Relaxed structures from a DFT study of the gas-phase reaction Ru(chd)(CO)2 + Si(OH)(OSiH3)3 → RuH(OSi(OSiH3)3)(chd)(CO)2; second reactant: a molecular model of a lone silanol, surface modeled: silica, chd: 1,3-cyclohexadiene

They can include metastable forms and fragments. Learned potentials proposed many of the starting structures.

A free molecule (8 C, 18 H, 6 O, 1 Ru and 4 Si atoms, singlet), relaxed in ωB97X-D3(BJ):
37
pbc="F F F"
Ru 0.926 -0.621 1.347
C 1.163 0.518 3.18
H 1.362 -0.038 4.098
C 2.24 0.831 2.264
H 3.263 0.524 2.486
C 1.861 1.39 1.034
H 2.636 1.471 0.266
C 0.702 2.356 0.911
H 1.094 3.372 1.091
H 0.331 2.332 -0.122
C -0.443 2.019 1.883
H -0.647 2.863 2.565
H -1.364 1.825 1.321
C -0.133 0.809 2.736
H -0.963 0.414 3.33
C 1.953 -1.472 -0.043
O 2.618 -1.956 -0.826
C -0.282 -2.092 1.719
O -0.999 -2.925 1.994
H 1.889 -1.549 2.208
O -0.547 0.019 -0.06
Si -0.932 -0.737 -1.396
O 0.133 -0.468 -2.625
Si 0.966 0.886 -3.003
H 2.171 1.016 -2.138
H 1.408 0.798 -4.416
H 0.128 2.102 -2.82
O -2.406 -0.22 -1.893
Si -3.358 0.861 -1.107
H -4.612 1.009 -1.888
H -2.697 2.19 -1.006
H -3.698 0.395 0.264
O -0.966 -2.367 -1.234
Si -0.749 -3.598 -2.297
H 0.698 -3.793 -2.571
H -1.457 -3.332 -3.575
H -1.291 -4.834 -1.677

The reactants' complex (8 C, 18 H, 6 O, 1 Ru and 4 Si atoms, singlet), relaxed in ωB97X-D3(BJ):
37
pbc="F F F"
Ru -0.355 0.805 -1.811
C -0.259 1.606 0.201
H 0.594 1.363 0.837
C -1.384 0.726 0.092
H -1.445 -0.184 0.692
C -2.336 1.095 -0.911
H -3.111 0.353 -1.128
C -2.767 2.549 -1.039
H -3.281 2.689 -2.003
H -3.515 2.775 -0.258
C -1.558 3.494 -0.923
H -1.693 4.202 -0.087
H -1.452 4.11 -1.829
C -0.271 2.715 -0.693
H 0.651 3.303 -0.749
C 1.51 0.609 -2.115
O 2.645 0.513 -2.254
C -0.777 1.76 -3.448
O -1.054 2.305 -4.409
O 2.631 -0.068 0.926
H 3.275 -0.141 0.215
Si 1.652 -1.345 1.199
O 2.491 -2.601 1.804
Si 2.384 -4.227 1.565
H 3.187 -4.889 2.621
H 0.969 -4.671 1.664
H 2.921 -4.587 0.23
O 0.578 -0.837 2.308
Si 0.31 -1.191 3.892
H 0.173 -2.659 4.074
H -0.953 -0.521 4.288
H 1.427 -0.694 4.732
O 0.905 -1.851 -0.132
Si -0.147 -1.546 -1.384
H 0.416 -2.372 -2.482
H -0.917 -0.436 -2.712
H -1.443 -2.152 -0.973
